Relaxed structures from a DFT study of an O vacancy near the interface of amorphous SiO2 on amorphous InGaZnO4 (model 2)

They can include metastable forms and reference structures, such as a clean host or a free molecule. Learned potentials proposed many of the starting structures, and made any amorphous part.

A periodic cell (Ga20In20O149Si35Zn20), relaxed in r2SCAN:
244
Lattice="11 0 0 0 11 0 0 0 26.7144" pbc="T T T"
O 6.918 1.313 0.045
In 10.998 9.024 0.077
O 3.541 9.058 0.142
Zn 8.974 1.097 0.17
O 7.167 3.834 0.455
Zn 10.668 3.442 0.623
O 6.723 6.809 0.672
Zn 5.885 0.088 1.027
O 6.766 9.39 1.004
O 9.72 10.534 0.972
Ga 2.535 10.529 1.101
Zn 2.682 7.579 1.255
O 9.849 7.87 1.404
O 9.45 2.342 1.71
Zn 2.285 2.581 1.725
O 3.987 6.256 1.681
O 4.205 0.04 1.817
O 1.467 9.177 1.811
O 9 5.312 1.946
O 0.933 4.093 2.014
O 1.584 0.862 2.121
Zn 10.76 6.379 2.144
In 8.543 9.21 2.297
Zn 10.515 0.745 2.428
In 7.886 3.447 2.55
In 5.76 6.666 2.561
O 3.497 3.346 2.934
O 1.483 6.807 2.908
In 2.878 5.28 3.211
O 6.577 2.009 3.323
O 7.479 7.644 3.448
Ga 4.53 10.255 3.494
O 8.92 10.84 3.537
O 6.758 5.075 3.621
Ga 1.572 8.56 3.627
Ga 8.531 5.989 3.721
O 3.489 8.759 3.723
O 6.335 10.203 3.772
In 0.096 3.65 3.864
Zn 4.79 2.409 3.985
Zn 1.887 0.808 4.217
O 0.154 1.655 4.232
O 9.136 4.052 4.348
Ga 7.335 0.688 4.411
O 4.452 6.289 4.412
O 10.099 6.671 4.378
O 3.819 0.647 4.48
O 0.877 10.011 4.599
Zn 10.067 0.122 5.147
O 1.571 4.663 5.093
Zn 6.865 8.688 5.115
Ga 5.745 5.165 5.307
Ga 3.699 7.742 5.45
O 1.762 7.788 5.534
O 8.598 1.361 5.638
O 4.566 3.669 5.558
O 5.005 9.047 5.963
Ga 2.786 3.635 6.148
In 0.225 6.358 6.112
O 6.625 6.759 6.138
O 8.288 9.585 6.1
O 6.141 0.996 6.233
O 2.381 1.819 6.315
In 9.007 3.266 6.384
O 7.033 4.248 6.404
In 4.257 0.126 6.514
Ga 1.068 9.499 6.451
O 10.975 0 6.919
O 3.941 6.713 7.032
O 9.533 5.323 7.113
Zn 7.827 0.404 7.277
Zn 6.139 2.712 7.265
Ga 7.719 5.82 7.324
O 2.665 9.903 7.262
Ga 0.882 1.508 7.413
O 10.878 3.045 7.37
O 10.849 8.344 7.441
Zn 5.538 7.779 7.488
Ga 9.029 8.86 7.58
O 2.818 4.142 7.904
O 8.037 2.291 8.123
O 1.044 6.113 8.177
Ga 2.952 5.981 8.369
O 8.197 7.419 8.364
O 4.398 0.638 8.596
Zn 10.946 4.534 8.624
O 8.352 10.15 8.786
Zn 3.321 2.525 8.876
O 5.397 3.085 9.004
O 1.639 1.47 9.097
O 7.182 5.261 9.072
O 5.4 8.751 9.066
Ga 0.643 7.835 9.223
In 3.521 9.73 9.171
O 2.553 7.761 9.551
Ga 8.588 2.72 9.803
O 4.157 5.78 9.817
Ga 8.7 6.196 9.824
Ga 5.641 4.668 9.923
O 0.488 9.594 10.036
Zn 9.821 10.596 10.011
O 9.49 4.403 10.143
O 9.945 1.529 10.181
O 10.316 7.089 10.244
In 7.021 8.973 10.304
In 5.273 1.361 10.42
Ga 0.676 2.017 10.539
O 3.688 2.659 10.854
O 1.04 3.824 10.881
O 7.347 2.179 11.101
Ga 3.693 7.104 11.137
O 3.48 10.606 11.063
O 7.873 7.147 11.191
O 6.09 10.651 11.323
O 8.726 9.764 11.525
Ga 2.744 3.93 11.678
In 1.557 10.132 11.745
O 5.909 4.768 11.756
Zn 10.578 4.697 11.92
O 5.296 7.889 11.883
O 0.902 1.119 12.118
O 2.989 5.704 12.252
In 9.658 7.973 12.252
O 2.698 8.286 12.284
In 7.645 0.428 12.44
Zn 6.929 3.417 12.672
In 6.689 6.441 12.785
In 4.396 9.677 12.764
O 10.771 6.323 12.861
Zn 1.467 7.054 13.169
O 0.296 9.091 13.31
O 6.222 1.859 13.505
O 2.624 3.429 13.452
O 10.344 3.481 13.632
O 8.082 4.754 13.556
O 8.171 7.609 13.849
O 2.442 10.512 13.811
O 8.98 0.736 13.882
In 0.967 2.126 13.908
O 5.61 10.5 14.205
In 3.485 5.098 14.277
O 5.294 6.241 14.434
Si 1.137 9.876 14.495
Si 9.18 4.119 14.599
Si 5.639 1.016 14.771
O 0.175 0.092 15.026
O 2.175 6.515 15.081
Si 9.531 0.007 15.178
O 4.181 1.577 15.225
Si 8.174 8.13 15.381
O 8.987 9.512 15.383
O 8.311 3.064 15.482
O 4.028 8.253 15.632
Si 5.309 7.264 15.727
O 1.665 2.506 15.753
O 9.867 5.043 15.767
O 6.605 8.185 15.816
O 1.437 8.927 15.764
O 6.608 1.181 16.08
Si 3.195 2.442 16.145
Si 2.521 7.776 16.056
O 3.911 4.016 16.19
O 9.196 0.816 16.531
Si 7.992 1.89 16.54
O 8.848 7.242 16.535
O 5.117 6.255 16.984
Si 9.422 5.855 17.101
Si 4.689 4.774 17.459
O 2.549 7.497 17.636
O 3.216 1.952 17.672
O 5.964 3.937 17.902
O 8.3 5.08 17.975
O 7.982 2.445 18.064
O 10.602 6.2 18.157
O 0.781 0.798 18.397
Si 7.434 3.866 18.585
O 3.699 4.845 18.707
Si 2.058 1.781 18.778
O 1.451 3.206 19.24
Si 2.594 7.92 19.196
O 9.906 9.767 19.234
O 2.997 9.465 19.422
Si 10.88 0.059 19.54
Si 10.887 6.547 19.721
O 1.159 7.531 19.808
O 2.921 1.087 19.966
O 3.676 7.068 20.026
O 7.382 3.944 20.205
Si 3.833 5.48 20.2
O 9.928 1.132 20.318
O 9.714 7.421 20.445
O 0.15 5.137 20.502
Si 2.578 10.607 20.506
Si 9.321 8.99 20.582
O 0.98 10.526 20.619
Si 1.296 3.989 20.65
O 5.28 5.309 20.845
O 7.727 9.041 20.943
O 2.675 4.753 21.055
Si 6.465 4.421 21.464
O 1.024 2.828 21.746
Si 9.403 0.592 21.765
O 9.844 9.983 21.812
O 7.781 0.53 21.876
O 3.221 10.449 21.948
O 5.766 3.151 22.182
Si 7.268 9.997 22.205
O 5.679 9.842 22.307
O 7.243 5.296 22.57
O 10.044 1.533 22.905
Si 4.412 10.545 23.009
Si 0.495 2.23 23.145
O 4.867 1.033 23.429
O 9.637 4.933 23.462
O 8.722 7.334 23.454
Si 5.245 2.58 23.584
Si 8.277 5.793 23.725
O 7.885 9.719 23.686
O 1.369 1.147 23.996
O 3.889 3.307 24.154
O 0.562 3.454 24.181
O 0.978 5.984 24.293
O 3.879 9.822 24.334
Si 8.873 8.65 24.408
Si 10.849 4.842 24.518
O 6.415 2.848 24.699
O 10.335 9.105 24.826
O 3.264 7.28 24.858
Si 2.078 6.332 25.433
Si 4.023 8.619 25.388
O 5.613 8.308 25.469
Si 1.155 1.211 25.624
Si 3.405 3.445 25.693
O 8.169 8.235 25.83
O 2.757 4.901 25.938
O 10.725 1.781 26.118
O 10.303 4.834 26.053
O 2.305 2.318 26.23
Si 6.296 2.773 26.324
O 1.508 10.766 26.253
In 8.223 5.563 26.445
O 4.699 3.034 26.628
O 1.317 7.105 26.628
Si 6.753 8.22 26.59

A periodic cell (Ga20In20O149Si35Zn20, charge +1, net moment 1 μB), relaxed in r2SCAN:
244
Lattice="11 0 0 0 11 0 0 0 26.7144" pbc="T T T"
In 0.003 9.046 0.112
O 3.505 9.003 0.146
O 6.992 1.542 0.176
Zn 9.041 1.175 0.266
In 8.563 5.989 0.34
O 7.334 4.079 0.474
Zn 10.723 3.522 0.659
O 6.675 6.876 0.743
O 6.853 9.495 0.717
Zn 5.913 0.188 0.912
O 9.725 10.53 1.01
Ga 2.561 10.497 1.114
Zn 2.634 7.519 1.24
O 9.656 7.769 1.281
O 3.937 6.209 1.688
O 4.266 0.01 1.755
O 9.524 2.411 1.811
Zn 2.361 2.526 1.757
O 1.429 9.161 1.816
O 1.025 4.045 2.037
O 1.647 0.818 2.168
O 9.141 5.315 2.232
In 8.403 9.268 2.281
Zn 10.575 0.714 2.476
Zn 10.666 6.656 2.525
In 7.892 3.446 2.61
In 5.684 6.635 2.621
O 3.565 3.323 2.948
O 1.486 6.839 2.954
In 2.817 5.218 3.203
O 6.614 1.999 3.367
O 7.453 7.626 3.432
Ga 4.597 10.25 3.442
O 8.955 10.821 3.548
O 6.744 5.053 3.653
Ga 1.667 8.591 3.659
O 3.567 8.739 3.678
O 6.414 10.178 3.676
In 0.041 3.602 3.819
Zn 4.825 2.386 4.026
Ga 8.46 5.965 3.953
O 0.167 1.626 4.24
Zn 1.933 0.825 4.295
O 4.427 6.234 4.418
O 3.89 0.604 4.474
Ga 7.371 0.675 4.451
O 9.136 4.066 4.46
O 10.028 6.78 4.498
O 0.941 10.008 4.624
O 1.536 4.634 5.073
Zn 6.906 8.673 5.108
Zn 10.092 0.077 5.169
Ga 5.71 5.119 5.356
Ga 3.734 7.701 5.463
O 1.814 7.763 5.544
O 4.551 3.624 5.593
O 8.655 1.344 5.664
O 5.059 8.999 5.93
Ga 2.753 3.602 6.133
O 6.683 6.712 6.084
O 8.333 9.557 6.08
O 6.201 0.938 6.203
In 0.243 6.329 6.17
O 2.353 1.781 6.251
O 7.026 4.206 6.418
In 4.324 0.055 6.503
In 9.049 3.239 6.464
Ga 1.103 9.467 6.471
O 10.997 10.953 6.935
O 4.021 6.647 7.023
O 9.549 5.298 7.133
O 2.72 9.855 7.242
Zn 7.884 0.378 7.3
Zn 6.163 2.657 7.278
Ga 7.735 5.776 7.325
Ga 0.897 1.47 7.415
O 10.917 3.019 7.436
O 10.878 8.299 7.434
Zn 5.609 7.738 7.475
Ga 9.053 8.819 7.571
O 2.804 4.102 7.89
O 8.042 2.256 8.144
O 1.083 6.079 8.19
O 8.19 7.391 8.346
Ga 2.99 5.946 8.355
O 4.439 0.609 8.564
Zn 0.084 4.459 8.75
O 8.382 10.109 8.772
Zn 3.352 2.493 8.857
O 5.402 3.046 9.001
O 5.434 8.738 9.024
O 1.688 1.406 9.076
O 7.189 5.228 9.064
Ga 0.67 7.803 9.23
In 3.554 9.703 9.163
O 2.587 7.737 9.53
Ga 8.602 2.681 9.828
O 4.167 5.733 9.806
Ga 8.718 6.152 9.809
Ga 5.655 4.627 9.917
O 0.505 9.561 10.017
Zn 9.83 10.555 10.022
O 9.971 1.489 10.144
O 9.489 4.365 10.158
O 10.329 7.051 10.223
In 7.034 8.924 10.295
In 5.269 1.324 10.43
Ga 0.704 1.968 10.501
O 3.677 2.621 10.837
O 1.039 3.805 10.779
O 3.496 10.585 11.043
O 7.351 2.133 11.103
Ga 3.698 7.066 11.12
O 7.883 7.1 11.17
O 6.092 10.602 11.298
O 8.727 9.719 11.514
Ga 2.734 3.907 11.639
O 5.898 4.72 11.746
In 1.571 10.101 11.724
O 5.306 7.85 11.841
Zn 10.573 4.656 11.909
O 0.913 1.087 12.082
O 2.974 5.674 12.221
In 9.657 7.927 12.242
O 2.709 8.254 12.263
In 7.62 0.374 12.44
Zn 6.915 3.37 12.674
In 4.397 9.626 12.741
O 10.782 6.285 12.841
In 6.685 6.395 12.761
Zn 1.463 7.041 13.166
O 0.307 9.045 13.282
O 2.574 3.408 13.408
O 6.158 1.816 13.47
O 8.077 4.726 13.514
O 10.338 3.453 13.589
O 8.991 0.717 13.832
O 8.16 7.563 13.82
O 2.445 10.478 13.778
In 0.943 2.084 13.873
In 3.451 5.067 14.248
O 5.607 10.45 14.175
O 5.269 6.209 14.394
Si 1.141 9.843 14.464
Si 9.17 4.085 14.557
Si 5.601 0.966 14.745
O 0.171 0.058 14.976
O 2.17 6.497 15.084
Si 9.53 10.97 15.126
O 4.146 1.501 15.24
Si 8.167 8.094 15.348
O 8.965 9.484 15.316
O 8.289 3.01 15.399
O 4.029 8.232 15.608
O 1.624 2.447 15.721
O 9.845 4.994 15.743
Si 5.294 7.222 15.695
O 1.435 8.912 15.743
O 6.604 8.122 15.8
O 6.599 1.122 16.027
Si 2.522 7.768 16.05
Si 3.148 2.39 16.127
O 3.861 3.963 16.129
O 9.197 0.776 16.477
Si 7.985 1.836 16.46
O 8.882 7.23 16.495
O 5.073 6.204 16.94
Si 9.384 5.818 17.065
Si 4.621 4.727 17.402
O 2.546 7.549 17.638
O 3.14 1.954 17.673
O 5.881 3.865 17.846
O 8.198 5.061 17.873
O 7.966 2.407 17.968
O 10.531 6.131 18.167
O 0.727 0.768 18.434
Si 7.376 3.81 18.468
O 3.583 4.822 18.614
Si 1.997 1.766 18.791
Si 2.555 7.923 19.211
O 1.353 3.168 19.278
O 9.863 9.766 19.297
O 2.974 9.449 19.529
Si 10.844 0.049 19.6
Si 10.831 6.531 19.713
O 1.102 7.521 19.776
O 2.878 1.089 19.975
O 3.622 7.024 20.012
O 7.348 3.812 20.082
Si 3.751 5.43 20.112
O 9.899 1.114 20.404
O 9.66 7.405 20.442
O 0.092 5.142 20.533
Si 9.277 8.971 20.627
Si 2.548 10.626 20.568
Si 1.225 3.981 20.67
O 5.217 5.184 20.671
O 0.949 10.528 20.683
O 2.627 4.724 21.021
O 7.682 9.037 20.992
Si 6.462 4.409 21.288
Si 9.397 0.556 21.848
O 0.956 2.881 21.828
O 9.806 9.937 21.885
O 7.776 0.51 21.991
O 3.187 10.567 22.028
O 7.341 5.504 22.089
O 5.892 3.257 22.258
O 5.626 9.892 22.326
Si 7.218 9.987 22.251
O 10.051 1.474 23.001
Si 4.407 10.65 23.057
Si 0.453 2.263 23.221
O 8.914 7.374 23.28
Si 8.233 5.904 23.353
O 4.941 1.122 23.468
O 9.477 4.879 23.473
Si 5.337 2.669 23.639
O 7.771 9.617 23.752
O 1.412 1.254 24.068
O 3.974 3.394 24.195
O 0.405 3.482 24.276
O 0.808 6.018 24.303
Si 8.854 8.587 24.371
O 3.91 9.937 24.411
Si 10.684 4.876 24.54
O 3.1 7.385 24.75
O 6.503 2.959 24.755
O 10.227 9.137 24.921
Si 1.974 6.391 25.375
O 5.513 8.192 25.412
Si 3.947 8.638 25.358
Si 1.245 1.288 25.695
Si 3.478 3.569 25.727
O 8.082 7.865 25.675
O 2.708 4.986 25.873
O 10.109 4.917 26.079
O 10.829 1.847 26.255
O 2.432 2.378 26.276
O 1.551 10.811 26.273
Si 6.412 3.016 26.384
Si 6.687 8.181 26.489
O 1.247 7.151 26.602
O 4.803 3.296 26.672

A periodic cell (Ga20In20O149Si35Zn20), relaxed in r2SCAN:
244
Lattice="11 0 0 0 11 0 0 0 26.7144" pbc="T T T"
O 1.307 6.952 0.025
O 6.906 1.263 0.068
In 10.99 9.041 0.086
Zn 8.926 1.049 0.183
O 3.522 9.053 0.154
O 7.144 3.802 0.458
Zn 10.61 3.353 0.587
O 6.716 6.792 0.657
O 6.793 9.372 1.015
O 9.715 10.512 0.986
Ga 2.524 10.526 1.114
Zn 5.916 0.069 1.155
Zn 2.712 7.601 1.307
O 9.904 7.823 1.395
O 9.403 2.306 1.707
Zn 2.244 2.602 1.7
Zn 10.947 6.213 1.672
O 4.002 6.26 1.702
O 4.187 0.019 1.842
O 1.457 9.159 1.811
O 0.863 4.116 1.931
O 9.021 5.309 1.912
O 1.557 0.871 2.095
In 8.59 9.166 2.304
Zn 10.485 0.743 2.449
In 7.896 3.475 2.574
In 5.791 6.662 2.563
O 3.423 3.352 2.947
O 1.423 6.752 2.915
O 6.562 2.022 3.305
In 2.906 5.316 3.263
O 7.494 7.658 3.427
Ga 4.494 10.226 3.527
O 8.906 10.825 3.539
O 6.803 5.095 3.617
Ga 1.49 8.501 3.635
Ga 8.648 6.047 3.674
O 3.434 8.738 3.717
O 6.311 10.221 3.743
In 0.149 3.664 3.845
Zn 4.763 2.413 3.957
Zn 1.87 0.78 4.183
O 0.161 1.668 4.224
O 9.207 4.115 4.34
Ga 7.312 0.698 4.405
O 4.481 6.311 4.42
O 3.792 0.65 4.475
O 9.984 6.868 4.583
O 0.846 9.998 4.584
Zn 10.048 0.123 5.149
O 1.591 4.67 5.094
Zn 6.88 8.693 5.099
Ga 5.783 5.174 5.29
Ga 3.685 7.761 5.45
O 4.577 3.688 5.524
O 1.746 7.786 5.54
O 8.593 1.393 5.607
O 5 9.071 5.927
Ga 2.807 3.644 6.148
O 6.626 6.774 6.144
O 8.268 9.621 6.112
O 6.136 1.009 6.217
In 0.197 6.376 6.159
O 2.416 1.828 6.345
In 9.033 3.285 6.375
O 7.052 4.254 6.392
Ga 1.061 9.501 6.444
In 4.24 0.158 6.514
O 10.98 0.014 6.904
O 3.928 6.749 7.035
O 9.531 5.305 7.179
Zn 7.828 0.416 7.265
Zn 6.159 2.723 7.26
Ga 7.723 5.832 7.324
O 2.661 9.909 7.253
Ga 0.896 1.512 7.413
O 10.9 3.051 7.367
Zn 5.538 7.802 7.469
O 10.849 8.364 7.465
Ga 9.025 8.871 7.577
O 2.841 4.159 7.9
O 8.05 2.293 8.111
O 1.044 6.116 8.194
Ga 2.954 5.996 8.369
O 8.197 7.432 8.367
O 4.4 0.641 8.597
Zn 10.95 4.527 8.647
O 8.352 10.16 8.787
Zn 3.324 2.533 8.871
O 5.405 3.087 8.996
O 1.645 1.47 9.101
O 7.176 5.27 9.068
O 5.402 8.762 9.054
Ga 0.64 7.843 9.235
In 3.52 9.734 9.165
O 2.552 7.771 9.558
Ga 8.586 2.717 9.8
O 4.157 5.787 9.816
Ga 8.7 6.193 9.821
Ga 5.639 4.671 9.918
Zn 9.818 10.596 10.017
O 0.484 9.597 10.051
O 9.945 1.529 10.181
O 9.481 4.398 10.159
O 10.316 7.084 10.251
In 7.027 8.971 10.291
In 5.275 1.361 10.416
Ga 0.675 2.014 10.539
O 3.696 2.668 10.848
O 1.036 3.824 10.874
O 7.344 2.172 11.096
Ga 3.691 7.105 11.139
O 3.479 10.607 11.061
O 7.872 7.144 11.189
O 6.089 10.646 11.32
O 8.724 9.759 11.528
Ga 2.74 3.929 11.674
O 5.908 4.765 11.753
In 1.559 10.131 11.752
Zn 10.57 4.692 11.924
O 5.296 7.885 11.879
O 0.901 1.118 12.118
O 2.986 5.702 12.25
In 9.656 7.967 12.253
O 2.701 8.285 12.291
In 7.642 0.421 12.439
Zn 6.926 3.411 12.666
In 6.686 6.437 12.781
In 4.402 9.676 12.754
O 10.769 6.317 12.867
Zn 1.463 7.053 13.168
O 0.297 9.083 13.317
O 2.619 3.426 13.448
O 6.222 1.853 13.503
O 10.34 3.472 13.632
O 8.076 4.745 13.559
O 2.439 10.512 13.816
O 8.973 0.722 13.886
In 0.965 2.12 13.908
O 8.169 7.599 13.852
O 5.608 10.494 14.204
In 3.483 5.094 14.272
O 5.292 6.234 14.435
Si 1.137 9.87 14.5
Si 9.175 4.107 14.599
Si 5.636 1.01 14.768
O 0.171 0.085 15.03
O 2.173 6.51 15.079
O 4.179 1.572 15.221
Si 9.528 10.994 15.181
Si 8.174 8.117 15.383
O 8.99 9.497 15.388
O 8.309 3.051 15.484
O 4.029 8.245 15.642
Si 5.309 7.254 15.73
O 1.662 2.501 15.753
O 9.863 5.029 15.77
O 6.605 8.174 15.821
O 1.44 8.923 15.771
O 6.602 1.172 16.08
Si 3.192 2.435 16.142
Si 2.521 7.767 16.058
O 3.907 4.008 16.189
O 9.191 0.801 16.534
Si 7.989 1.877 16.54
O 8.846 7.228 16.539
O 5.116 6.244 16.987
Si 9.419 5.84 17.103
Si 4.688 4.763 17.458
O 2.545 7.475 17.636
O 3.213 1.94 17.668
O 5.963 3.924 17.899
O 8.299 5.066 17.983
O 7.979 2.429 18.064
O 10.602 6.184 18.157
O 0.78 0.779 18.395
Si 7.431 3.85 18.585
O 3.7 4.824 18.711
Si 2.057 1.763 18.774
O 1.446 3.184 19.244
Si 2.595 7.896 19.196
O 9.908 9.745 19.232
O 2.994 9.443 19.418
Si 10.879 0.04 19.538
Si 10.887 6.526 19.721
O 1.164 7.504 19.814
O 2.922 1.068 19.96
O 3.681 7.047 20.026
O 7.373 3.919 20.206
Si 3.83 5.458 20.204
O 9.922 1.112 20.313
O 9.717 7.402 20.447
O 0.141 5.115 20.502
Si 2.579 10.587 20.499
Si 9.322 8.969 20.579
O 0.981 10.511 20.618
Si 1.288 3.969 20.651
O 5.268 5.273 20.865
O 7.729 9.013 20.943
O 2.665 4.737 21.055
Si 6.46 4.384 21.469
Si 9.392 0.572 21.757
O 1.014 2.814 21.753
O 9.842 9.967 21.808
O 7.769 0.501 21.867
O 3.232 10.427 21.936
O 5.775 3.109 22.194
Si 7.269 9.966 22.207
O 5.683 9.786 22.324
O 7.244 5.26 22.572
O 10.024 1.519 22.898
Si 4.411 10.495 23.011
Si 0.477 2.207 23.143
O 4.883 0.977 23.441
O 9.645 4.923 23.467
O 8.711 7.311 23.451
Si 5.255 2.525 23.591
Si 8.275 5.769 23.722
O 7.903 9.703 23.685
O 1.346 1.112 23.986
O 3.891 3.244 24.156
O 0.544 3.421 24.195
O 0.99 5.948 24.344
O 3.844 9.761 24.317
Si 8.878 8.624 24.408
Si 10.846 4.817 24.532
O 6.415 2.797 24.715
O 10.349 9.059 24.827
O 3.243 7.241 24.942
Si 4.011 8.598 25.41
Si 2.086 6.254 25.5
O 5.605 8.311 25.483
Si 1.13 1.165 25.613
Si 3.406 3.369 25.694
O 8.168 8.217 25.826
O 2.78 4.827 25.959
O 10.69 1.72 26.1
O 10.289 4.814 26.067
O 2.282 2.266 26.22
O 1.491 10.725 26.249
Si 6.288 2.718 26.341
In 8.176 5.525 26.428
O 4.686 2.952 26.639
Si 6.756 8.215 26.595

A periodic cell (Ga20In20O149Si35Zn20, charge +1, net moment 1 μB), relaxed in r2SCAN:
244
Lattice="11 0 0 0 11 0 0 0 26.7144" pbc="T T T"
O 3.465 8.984 0.099
In 10.964 9.027 0.079
O 6.991 1.51 0.19
Zn 9.038 1.187 0.295
In 8.576 5.949 0.351
O 7.384 4.039 0.462
O 6.872 9.435 0.609
O 6.688 6.83 0.717
Zn 5.899 0.102 0.817
Zn 10.785 3.461 0.834
O 9.722 10.523 1.001
Ga 2.543 10.484 1.071
Zn 2.613 7.513 1.223
O 9.628 7.754 1.258
O 3.923 6.219 1.692
O 4.264 10.98 1.706
Zn 2.431 2.493 1.833
O 1.408 9.157 1.787
O 9.517 2.365 1.881
O 1.655 0.8 2.164
O 1.082 4.009 2.18
In 8.377 9.259 2.248
O 9.117 5.318 2.28
Zn 10.579 0.679 2.499
Zn 10.64 6.653 2.533
In 7.907 3.448 2.646
In 5.684 6.615 2.607
O 3.653 3.353 2.947
O 1.466 6.839 2.95
In 2.809 5.216 3.211
O 6.632 2.007 3.402
O 7.436 7.626 3.422
Ga 4.591 10.254 3.41
Ga 1.662 8.589 3.641
O 6.411 10.175 3.643
O 8.957 10.782 3.551
O 6.74 5.05 3.674
O 3.557 8.746 3.672
In 0.062 3.579 3.94
Ga 8.448 5.972 3.982
Zn 4.851 2.387 4.062
Zn 1.938 0.793 4.306
O 0.179 1.588 4.267
Ga 7.384 0.658 4.443
O 4.425 6.232 4.421
O 3.893 0.602 4.46
O 9.142 4.062 4.503
O 10.017 6.789 4.522
O 0.937 9.992 4.621
O 1.557 4.642 5.121
Zn 6.902 8.674 5.096
Zn 10.083 0.047 5.185
Ga 5.707 5.124 5.37
Ga 3.732 7.699 5.461
O 1.815 7.758 5.548
O 4.564 3.619 5.633
O 8.655 1.325 5.672
O 5.061 8.994 5.925
O 6.694 6.711 6.087
O 8.324 9.549 6.086
O 6.195 0.932 6.205
Ga 2.768 3.599 6.17
In 0.24 6.336 6.189
O 2.369 1.774 6.269
O 7.025 4.207 6.435
In 4.32 0.051 6.501
In 9.032 3.223 6.491
Ga 1.11 9.451 6.471
O 0.008 10.938 6.941
O 4.026 6.643 7.028
O 9.554 5.29 7.162
O 2.725 9.848 7.245
Zn 7.867 0.367 7.305
Zn 6.144 2.658 7.28
Ga 7.738 5.773 7.338
Ga 0.902 1.457 7.423
O 10.921 3.008 7.428
O 10.876 8.294 7.442
Zn 5.612 7.742 7.473
Ga 9.05 8.815 7.578
O 2.803 4.1 7.923
O 8.03 2.243 8.159
O 1.087 6.08 8.204
Ga 2.995 5.95 8.367
O 8.19 7.388 8.356
O 4.44 0.607 8.57
Zn 0.08 4.455 8.743
O 8.381 10.105 8.778
Zn 3.35 2.484 8.878
O 5.401 3.046 9.012
O 5.437 8.739 9.027
O 1.685 1.401 9.088
O 7.192 5.224 9.077
Ga 0.671 7.801 9.242
In 3.558 9.703 9.17
O 2.588 7.739 9.541
Ga 8.601 2.676 9.839
O 4.172 5.74 9.817
Ga 8.72 6.147 9.818
Ga 5.654 4.628 9.926
O 0.501 9.557 10.031
Zn 9.827 10.553 10.031
O 9.973 1.487 10.15
O 9.493 4.358 10.165
O 10.329 7.048 10.233
In 7.032 8.921 10.305
In 5.275 1.322 10.436
Ga 0.704 1.967 10.515
O 1.045 3.802 10.794
O 3.681 2.614 10.855
O 7.351 2.126 11.115
Ga 3.7 7.068 11.134
O 3.495 10.581 11.053
O 7.884 7.097 11.179
O 6.09 10.6 11.309
O 8.726 9.719 11.524
Ga 2.74 3.906 11.653
In 1.571 10.1 11.736
O 5.896 4.721 11.756
Zn 10.579 4.652 11.916
O 5.308 7.854 11.852
O 0.913 1.087 12.097
O 2.978 5.675 12.235
In 9.659 7.926 12.249
O 2.709 8.254 12.279
In 7.614 0.367 12.459
Zn 6.912 3.369 12.676
O 10.785 6.282 12.848
In 6.686 6.395 12.77
In 4.397 9.63 12.756
Zn 1.465 7.038 13.18
O 0.305 9.047 13.295
O 2.584 3.409 13.424
O 6.163 1.822 13.487
O 8.078 4.716 13.518
O 10.336 3.433 13.588
O 8.16 7.569 13.826
O 2.441 10.482 13.793
O 8.975 0.711 13.859
In 0.957 2.082 13.891
O 5.611 10.459 14.187
In 3.458 5.069 14.264
O 5.274 6.213 14.407
Si 1.136 9.845 14.479
Si 9.173 4.072 14.556
Si 5.606 0.974 14.761
O 0.168 0.063 14.992
O 2.173 6.497 15.099
Si 9.527 10.97 15.15
O 4.151 1.51 15.254
O 8.978 9.477 15.343
O 8.3 3.015 15.43
Si 8.164 8.096 15.354
O 4.025 8.243 15.601
O 1.638 2.466 15.737
O 9.862 4.998 15.717
Si 5.293 7.237 15.699
O 6.599 8.144 15.798
O 1.43 8.911 15.756
O 6.599 1.133 16.048
Si 3.162 2.404 16.146
Si 2.525 7.773 16.058
O 3.885 3.974 16.155
O 9.192 0.775 16.503
Si 7.984 1.843 16.49
O 8.853 7.209 16.498
Si 9.417 5.812 17.043
O 5.072 6.23 16.953
Si 4.646 4.748 17.424
O 2.572 7.558 17.648
O 3.157 1.967 17.692
O 5.927 3.917 17.863
O 8.288 5.044 17.918
O 7.961 2.408 18.004
O 10.615 6.153 18.081
O 0.74 0.77 18.397
Si 7.411 3.828 18.507
O 3.623 4.824 18.649
Si 1.999 1.768 18.793
Si 2.567 7.938 19.219
O 9.851 9.753 19.207
O 1.348 3.162 19.293
Si 10.834 0.032 19.534
O 3.003 9.458 19.544
Si 10.854 6.555 19.633
O 1.09 7.578 19.758
O 2.862 1.092 19.989
O 3.6 7.024 20.042
O 7.365 3.864 20.124
Si 3.768 5.434 20.15
O 9.876 1.093 20.327
O 9.613 7.382 20.308
O 0.119 5.18 20.468
Si 9.231 8.951 20.522
O 0.926 10.508 20.629
Si 2.526 10.627 20.57
Si 1.222 4.001 20.669
O 5.23 5.225 20.738
O 7.634 9.021 20.883
O 2.636 4.71 21.039
Si 6.468 4.423 21.349
Si 9.36 0.501 21.754
O 9.77 9.894 21.781
O 7.742 0.473 21.898
O 0.876 2.962 21.857
O 3.122 10.579 22.051
O 5.576 9.892 22.231
Si 7.174 9.954 22.165
O 5.871 3.231 22.256
O 7.318 5.459 22.256
Si 8.789 5.923 22.746
O 10.035 1.343 22.934
O 8.959 7.509 23.011
Si 4.389 10.635 23.028
Si 0.293 2.316 23.206
O 4.929 1.097 23.466
Si 5.335 2.643 23.646
O 7.709 9.582 23.674
O 1.365 1.492 24.107
O 10.781 3.497 24.149
O 3.984 3.378 24.223
O 9.019 5.355 24.282
Si 8.808 8.538 24.267
O 0.742 5.89 24.359
O 3.932 9.891 24.379
O 3.02 7.367 24.695
O 6.506 2.908 24.759
Si 10.502 4.921 24.775
O 10.149 9.09 24.901
Si 3.909 8.589 25.318
Si 1.934 6.358 25.37
O 5.451 8.079 25.396
O 8.02 7.731 25.519
Si 1.245 1.355 25.727
Si 3.507 3.578 25.757
O 2.725 4.991 25.882
O 1.556 10.85 26.222
O 10.841 1.89 26.32
O 2.447 2.41 26.328
Si 6.434 2.989 26.387
O 10.285 4.916 26.384
Si 6.681 8.096 26.407
O 1.226 7.153 26.586
O 4.835 3.31 26.692
